Relaxed crystal structures

KZr3C2O2 (R-3m), relaxed in r2SCAN:
{"group": "R-3m", "cell": {"a": 3.303, "c": 34.878}, "sites": [["K", "3a", 0, 0, 0], ["O", "6c", 0, 0, 0.3886], ["Zr", "6c", 0, 0, 0.2431], ["C", "6c", 0, 0, 0.1263], ["Zr", "3b", 0, 0, 0.5]]}

KZr3C2O2 (R-3m), relaxed in PBEsol:
{"group": "R-3m", "cell": {"a": 3.278, "c": 34.609}, "sites": [["K", "3a", 0, 0, 0], ["O", "6c", 0, 0, 0.3885], ["Zr", "6c", 0, 0, 0.2431], ["C", "6c", 0, 0, 0.1265], ["Zr", "3b", 0, 0, 0.5]]}

RbZr3C2O2 (R-3m), relaxed in PBEsol:
{"group": "R-3m", "cell": {"a": 3.288, "c": 35.488}, "sites": [["Rb", "3a", 0, 0, 0], ["O", "6c", 0, 0, 0.3915], ["Zr", "6c", 0, 0, 0.2411], ["C", "6c", 0, 0, 0.1275], ["Zr", "3b", 0, 0, 0.5]]}

KZr3C2O2 (P3m1), relaxed in PBEsol:
{"group": "P3m1", "cell": {"a": 3.273, "c": 11.636}, "sites": [["K", "1a", 0, 0, 0], ["O", "1b", "1/3", "2/3", 0.161], ["Zr", "1c", "2/3", "1/3", 0.2668], ["C", "1a", 0, 0, 0.3742], ["Zr", "1b", "1/3", "2/3", 0.4938], ["C", "1c", "2/3", "1/3", 0.6136], ["Zr", "1a", 0, 0, 0.7215], ["O", "1b", "1/3", "2/3", 0.8263]]}

RbZr3C2O2 (P3m1), relaxed in PBEsol:
{"group": "P3m1", "cell": {"a": 3.285, "c": 11.9}, "sites": [["Rb", "1a", 0, 0, 0], ["O", "1b", "1/3", "2/3", 0.1701], ["Zr", "1c", "2/3", "1/3", 0.2729], ["C", "1a", 0, 0, 0.3779], ["Zr", "1b", "1/3", "2/3", 0.4945], ["C", "1c", "2/3", "1/3", 0.6115], ["Zr", "1a", 0, 0, 0.717], ["O", "1b", "1/3", "2/3", 0.8185]]}

RbZr3C2O2 (P3m1), relaxed in r2SCAN:
{"group": "P3m1", "cell": {"a": 3.31, "c": 12.005}, "sites": [["Rb", "1a", 0, 0, 0], ["O", "1b", "1/3", "2/3", 0.1713], ["Zr", "1c", "2/3", "1/3", 0.2737], ["C", "1a", 0, 0, 0.3779], ["Zr", "1b", "1/3", "2/3", 0.495], ["C", "1c", "2/3", "1/3", 0.6124], ["Zr", "1a", 0, 0, 0.717], ["O", "1b", "1/3", "2/3", 0.8183]]}

RbZr3C2O2 (R-3m), relaxed in r2SCAN:
{"group": "R-3m", "cell": {"a": 3.315, "c": 35.811}, "sites": [["Rb", "3a", 0, 0, 0], ["O", "6c", 0, 0, 0.3918], ["Zr", "6c", 0, 0, 0.241], ["C", "6c", 0, 0, 0.1274], ["Zr", "3b", 0, 0, 0.5]]}

RbZr3C2O2 (P63/mmc), relaxed in r2SCAN:
{"group": "P6_3/mmc", "cell": {"a": 3.313, "c": 23.861}, "sites": [["Rb", "2c", "1/3", "2/3", 0.25], ["O", "4e", 0, 0, 0.1624], ["Zr", "4f", "2/3", "1/3", 0.1115], ["C", "4f", "1/3", "2/3", 0.0589], ["Zr", "2a", 0, 0, 0]]}

RbZr3C2O2 (P63/mmc), relaxed in PBEsol:
{"group": "P6_3/mmc", "cell": {"a": 3.281, "c": 23.953}, "sites": [["Rb", "2d", "2/3", "1/3", 0.25], ["O", "4e", 0, 0, 0.1615], ["Zr", "4f", "2/3", "1/3", 0.1103], ["C", "4f", "1/3", "2/3", 0.0581], ["Zr", "2a", 0, 0, 0]]}
